Relaxed point defects in V2O5 (P4/n)

Each is one defect in a periodic cell, named by the atoms that it adds and removes. Nearby atoms may have rearranged, and its site needn't be the most stable one. Unless it was free, the lattice is the bulk crystal's, which may come from another functional.

One O vacancy (O59V24, net moment 2 μB), relaxed in r2SCAN+U:
83
Lattice="6.3255 -6.3255 4.4222 -6.3255 -6.3255 -4.4222 -6.3255 -12.6509 -17.6889" pbc="T T T"
O -9.3 -17.714 -18.909
O -7.841 -14.27 -18.455
O -7.849 -20.562 -18.432
V -7.885 -20.57 -16.853
V -7.86 -14.244 -16.876
O -6.105 -20.853 -16.38
O -7.596 -18.761 -16.417
O -8.15 -16.05 -16.424
O -6.083 -14.536 -16.418
V -4.74 -20.55 -15.403
V -7.878 -17.404 -15.434
V -4.745 -14.246 -15.4
O -4.421 -21.933 -14.452
O -5.01 -19.181 -14.398
O -2.974 -17.659 -14.413
O -6.526 -17.13 -14.407
O -4.472 -15.611 -14.399
O -5.055 -12.867 -14.447
O -7.916 -14.247 -14.079
V -4.725 -11.072 -14
V -4.754 -17.399 -13.937
V -7.933 -14.226 -12.497
O -4.752 -11.065 -12.415
O -4.748 -17.4 -12.327
O -3.363 -20.319 -12.079
O -1.287 -18.776 -12.06
O -6.098 -14.501 -12.065
O -3.382 -13.904 -12.069
O -7.616 -12.444 -12.089
O -1.889 -16.018 -12.026
V -1.545 -17.401 -11.062
V -4.744 -14.204 -11.105
V -7.871 -11.061 -11.106
O -4.438 -15.64 -10.166
O -0.138 -17.094 -10.133
O -5.031 -12.885 -10.075
O -2.944 -11.357 -10.064
O -6.539 -10.801 -10.066
O -4.462 -9.269 -10.082
O -2.833 -17.698 -10.04
V -4.744 -11.073 -9.659
O -1.592 -14.186 -9.638
V -1.615 -14.207 -8.056
O -4.746 -11.068 -8.079
O -1.825 -16.006 -7.665
O -3.398 -13.929 -7.672
O -6.144 -8.206 -7.683
O -3.396 -7.655 -7.679
O 0.24 -14.516 -7.639
O -1.279 -12.444 -7.575
O -1.839 -9.698 -7.624
V 1.599 -14.264 -6.686
V -4.766 -7.945 -6.684
V -1.609 -11.06 -6.618
O -5.029 -6.536 -5.79
O -2.951 -4.999 -5.791
O 1.317 -12.826 -5.736
O -3.004 -11.336 -5.658
O -0.307 -10.761 -5.595
O -4.511 -9.26 -5.64
V 1.577 -11.069 -5.48
O -1.646 -14.242 -5.212
O -1.664 -7.896 -5.21
V -1.603 -14.24 -3.632
O 1.576 -11.064 -3.588
V -1.616 -7.916 -3.631
O 0.179 -8.169 -3.259
O -1.378 -12.447 -3.211
O -1.935 -9.695 -3.212
O -1.33 -6.097 -3.204
O -1.926 -3.387 -3.185
O -3.397 -7.596 -3.11
V 1.544 -7.864 -2.259
V -1.666 -11.073 -2.225
V -1.608 -4.749 -2.216
V 1.565 -11.065 -1.918
O -0.247 -10.799 -1.36
O 1.82 -9.267 -1.361
O 1.267 -6.547 -1.223
O -0.242 -4.466 -1.238
V 1.552 -4.744 -0.792
O 1.551 -4.747 0.788
O 2.911 -7.628 1.275
